Relaxed structures: I4/mmm Ba2ZrS4(110) on P63/mmc WSe2(0001)

2 cells of Ba2ZrS4(110) on 12 of WSe2(0001), with [1-11] along [5-4-10]; the film is strained by +3.0% and −0.6% in the plane and −1.0% along its normal. The learned potential PET-MAD placed the film on the substrate, for up to three pairs of terminations. DFT then relaxed up to 6 Å on each side of the interface, with the rest of the substrate held and the rest of the film rigid, and the same atoms of each slab alone.

The interface (28 Ba, 56 S, 96 Se, 48 W and 14 Zr atoms), relaxed in r2SCAN+rVV10:
242
Lattice="-1.6497 8.5719 0 -13.1973 0 0 0 0 64" pbc="T T F"
Se -11.541 0.946 7.273
Se -8.242 0.946 7.273
Se -4.942 0.946 7.273
Se -1.643 0.946 7.273
Se -13.191 3.803 7.273
Se -9.892 3.803 7.273
Se -6.592 3.803 7.273
Se -3.293 3.803 7.273
Se -11.541 6.66 7.273
Se -8.242 6.66 7.273
Se -4.942 6.66 7.273
Se -1.643 6.66 7.273
W -13.193 1.898 8.937
W -9.894 1.898 8.937
W -6.595 1.898 8.937
W -3.296 1.898 8.937
W -11.544 4.755 8.937
W -8.245 4.755 8.937
W -4.945 4.755 8.937
W -1.646 4.755 8.937
W -13.194 7.613 8.937
W -9.894 7.613 8.937
W -6.595 7.613 8.937
W -3.296 7.613 8.937
Se -11.544 0.945 10.597
Se -8.245 0.945 10.597
Se -4.945 0.945 10.597
Se -1.646 0.945 10.597
Se -13.193 3.802 10.597
Se -9.894 3.802 10.597
Se -6.595 3.802 10.597
Se -3.296 3.802 10.597
Se -11.544 6.66 10.597
Se -8.245 6.66 10.597
Se -4.945 6.66 10.597
Se -1.646 6.66 10.597
Se -13.197 1.905 13.913
Se -9.898 1.905 13.913
Se -6.599 1.905 13.913
Se -3.299 1.905 13.913
Se -11.548 4.762 13.913
Se -8.248 4.762 13.913
Se -4.949 4.762 13.913
Se -1.65 4.762 13.913
Se -13.197 7.619 13.913
Se -9.898 7.619 13.913
Se -6.599 7.619 13.913
Se -3.299 7.619 13.913
W -11.548 0.952 15.579
W -8.248 0.952 15.579
W -4.949 0.952 15.579
W -1.65 0.952 15.579
W -13.197 3.81 15.579
W -9.898 3.81 15.579
W -6.599 3.81 15.579
W -3.299 3.81 15.579
W -11.548 6.667 15.579
W -8.248 6.667 15.579
W -4.949 6.667 15.579
W -1.65 6.667 15.579
Se -13.197 1.905 17.246
Se -9.898 1.905 17.246
Se -6.599 1.905 17.246
Se -3.299 1.905 17.246
Se -11.548 4.762 17.246
Se -8.248 4.762 17.246
Se -4.949 4.762 17.246
Se -1.65 4.762 17.246
Se -13.197 7.619 17.246
Se -9.898 7.619 17.246
Se -6.599 7.619 17.246
Se -3.299 7.619 17.246
Se -11.548 0.952 20.455
Se -8.248 0.952 20.455
Se -4.949 0.952 20.455
Se -1.65 0.952 20.455
Se -13.197 3.81 20.455
Se -9.898 3.81 20.455
Se -6.599 3.81 20.455
Se -3.299 3.81 20.455
Se -11.548 6.667 20.455
Se -8.248 6.667 20.455
Se -4.949 6.667 20.455
Se -1.65 6.667 20.455
W -13.197 1.905 22.121
W -9.898 1.905 22.121
W -6.599 1.905 22.121
W -3.299 1.905 22.121
W -11.548 4.762 22.121
W -8.248 4.762 22.121
W -4.949 4.762 22.121
W -1.65 4.762 22.121
W -13.197 7.619 22.121
W -9.898 7.619 22.121
W -6.599 7.619 22.121
W -3.299 7.619 22.121
Se -11.548 0.952 23.787
Se -8.248 0.952 23.787
Se -4.949 0.952 23.787
Se -1.65 0.952 23.787
Se -13.197 3.81 23.787
Se -9.898 3.81 23.787
Se -6.599 3.81 23.787
Se -3.299 3.81 23.787
Se -11.548 6.667 23.787
Se -8.248 6.667 23.787
Se -4.949 6.667 23.787
Se -1.65 6.667 23.787
Se -9.885 1.927 27.04
Se -6.573 1.936 27.029
Se -3.274 1.932 27.047
Se -8.231 4.773 27.046
Se -13.186 7.644 27.041
Se -9.881 7.63 27.021
Se -6.577 7.636 27.034
Se -3.281 7.637 27.05
Se -13.179 1.929 27.058
Se -11.535 4.773 27.054
Se -4.926 4.784 27.052
Se -1.626 4.778 27.061
W -11.528 0.97 28.718
W -8.219 0.965 28.68
W -4.934 0.977 28.694
W -1.633 0.971 28.714
W -13.179 3.828 28.735
W -9.878 3.827 28.72
W -6.578 3.829 28.715
W -3.282 3.831 28.722
W -11.531 6.694 28.698
W -8.238 6.686 28.695
W -4.934 6.687 28.718
W -1.627 6.688 28.715
Se -6.604 7.652 30.346
Se -13.184 1.911 30.389
Se -9.848 1.904 30.352
Se -6.583 1.917 30.369
Se -3.289 1.918 30.384
Se -11.524 4.804 30.377
Se -8.227 4.788 30.386
Se -4.932 4.783 30.384
Se -1.634 4.788 30.396
Se -13.172 7.639 30.381
Se -9.88 7.643 30.364
Se -3.276 7.639 30.377
S -11.103 2.865 33.094
S -5.206 6.976 33.108
S -5.961 3.472 34.334
Zr -12.68 1.625 34.368
S -1.438 3.182 34.412
Zr -6.846 5.812 34.38
S -8.697 7.533 34.427
S -13.267 7.902 34.413
Ba -3.978 1.114 34.609
Ba -8.676 1.627 34.623
Ba -11.297 5.528 34.647
Ba -2.79 5.936 34.671
S -1.263 0.219 35.999
S -8.678 4.501 36
S -11.643 2.403 36.384
S -5.776 6.541 36.397
S -4.127 1.308 37.894
S -8.504 1.437 37.9
Zr -9.984 3.582 37.867
S -11.493 5.674 37.918
S -2.659 5.742 37.944
Ba -8.457 7.421 37.941
Zr -4.182 7.83 37.866
Ba -13.311 8.156 37.941
Ba -1.1 3.101 37.959
Ba -5.942 3.787 37.954
S -1.141 0.319 39.64
S -11.453 2.466 39.64
S -8.565 4.605 39.64
S -5.68 6.752 39.64
Ba -3.881 1.064 41.376
Zr -12.895 1.396 41.375
Ba -8.717 1.724 41.375
S -1.215 3.475 41.377
S -5.614 3.598 41.376
Ba -11.305 5.35 41.376
Zr -7.122 5.682 41.375
Ba -2.943 6.01 41.375
S -8.638 7.761 41.377
S -13.037 7.883 41.376
S -1.143 0.323 43.111
S -11.451 2.462 43.111
S -8.567 4.609 43.111
S -5.678 6.748 43.111
S -4.102 1.332 44.848
S -8.501 1.455 44.847
Ba -0.994 3.207 44.847
Zr -10.008 3.539 44.846
Ba -5.83 3.867 44.846
S -11.525 5.618 44.848
S -2.727 5.74 44.847
Ba -8.418 7.493 44.847
Zr -4.235 7.825 44.846
Ba -13.253 8.153 44.846
S -1.141 0.319 46.582
S -11.453 2.466 46.582
S -8.565 4.605 46.582
S -5.68 6.752 46.582
Ba -3.881 1.064 48.318
Zr -12.895 1.396 48.317
Ba -8.717 1.724 48.317
S -1.215 3.475 48.319
S -5.614 3.598 48.318
Ba -11.305 5.35 48.318
Zr -7.122 5.682 48.317
Ba -2.943 6.01 48.317
S -8.638 7.761 48.319
S -13.037 7.883 48.318
S -1.143 0.323 50.053
S -11.451 2.462 50.053
S -8.567 4.609 50.053
S -5.678 6.748 50.053
Ba -1.059 3.134 51.736
Ba -5.904 3.832 51.746
Ba -8.482 7.42 51.736
Ba -13.328 8.117 51.746
S -4.111 1.338 51.767
S -8.492 1.435 51.75
Zr -9.961 3.567 51.814
S -11.535 5.624 51.767
S -2.718 5.721 51.75
Zr -4.188 7.853 51.814
S -11.593 2.344 53.319
S -5.819 6.63 53.319
S -1.286 0.185 53.721
S -8.709 4.471 53.721
Ba -4.014 1.066 55.018
Ba -8.757 1.575 55.009
Ba -11.438 5.352 55.018
Ba -2.983 5.861 55.009
S -1.348 3.24 55.177
S -5.856 3.552 55.209
S -8.772 7.526 55.177
S -13.28 7.838 55.209
Zr -12.675 1.559 55.302
Zr -6.901 5.845 55.302
S -11.164 2.683 56.762
S -5.39 6.969 56.762

The strained slab of I4/mmm Ba2ZrS4(110) alone (28 Ba, 56 S and 14 Zr atoms), relaxed in r2SCAN+rVV10:
98
Lattice="-1.6497 8.5719 0 -13.1973 0 0 0 0 38.4" pbc="T T F"
S -11.149 2.709 7.29
S -5.372 6.989 7.289
Zr -12.658 1.579 8.73
Zr -6.882 5.861 8.73
S -1.355 3.238 8.886
S -5.854 3.553 8.858
S -8.77 7.527 8.889
S -13.27 7.848 8.864
Ba -4.007 1.079 9.031
Ba -8.746 1.585 9.035
Ba -11.427 5.37 9.034
Ba -2.971 5.87 9.036
S -1.283 0.194 10.327
S -8.707 4.481 10.328
S -11.583 2.372 10.718
S -5.802 6.645 10.718
Zr -9.958 3.576 12.234
Zr -4.181 7.856 12.234
S -4.103 1.342 12.29
S -8.487 1.442 12.298
Ba -1.064 3.13 12.303
Ba -5.904 3.834 12.29
S -11.521 5.636 12.293
S -2.708 5.729 12.3
Ba -8.48 7.421 12.302
Ba -13.319 8.13 12.291
S -1.132 0.328 13.996
S -11.444 2.475 13.996
S -8.555 4.614 13.996
S -5.67 6.761 13.996
Ba -3.872 1.073 15.732
Zr -12.886 1.405 15.731
Ba -8.707 1.733 15.73
S -1.206 3.484 15.732
S -5.604 3.606 15.731
Ba -11.295 5.359 15.732
Zr -7.112 5.691 15.731
Ba -2.933 6.018 15.73
S -8.629 7.77 15.732
S -13.028 7.892 15.731
S -1.134 0.332 17.467
S -11.442 2.471 17.466
S -8.557 4.618 17.467
S -5.668 6.757 17.466
S -4.092 1.341 19.203
S -8.491 1.463 19.202
Ba -0.985 3.215 19.203
Zr -9.999 3.547 19.202
Ba -5.82 3.876 19.201
S -11.516 5.627 19.203
S -2.717 5.749 19.202
Ba -8.408 7.501 19.203
Zr -4.225 7.833 19.202
Ba -13.244 8.162 19.201
S -1.132 0.328 20.937
S -11.444 2.475 20.938
S -8.555 4.614 20.937
S -5.67 6.761 20.938
Ba -3.872 1.073 22.674
Zr -12.886 1.405 22.673
Ba -8.707 1.733 22.672
S -1.206 3.484 22.674
S -5.604 3.606 22.673
Ba -11.295 5.359 22.674
Zr -7.112 5.691 22.673
Ba -2.933 6.018 22.672
S -8.629 7.77 22.674
S -13.028 7.892 22.673
S -1.134 0.332 24.409
S -11.442 2.471 24.408
S -8.557 4.618 24.409
S -5.668 6.757 24.408
S -4.102 1.347 26.123
S -8.483 1.443 26.106
Ba -1.049 3.143 26.092
Ba -5.895 3.84 26.102
S -11.525 5.633 26.123
S -2.709 5.729 26.106
Ba -8.473 7.429 26.092
Ba -13.318 8.126 26.102
Zr -9.952 3.575 26.17
Zr -4.178 7.861 26.17
S -11.584 2.353 27.675
S -5.81 6.638 27.675
S -1.276 0.194 28.077
S -8.7 4.48 28.077
Ba -4.005 1.075 29.374
Ba -8.747 1.584 29.364
Ba -11.428 5.361 29.374
Ba -2.973 5.87 29.364
S -1.339 3.249 29.533
S -8.762 7.535 29.533
S -5.847 3.561 29.565
S -13.27 7.847 29.565
Zr -12.666 1.567 29.658
Zr -6.892 5.853 29.658
S -11.154 2.692 31.117
S -5.38 6.978 31.117
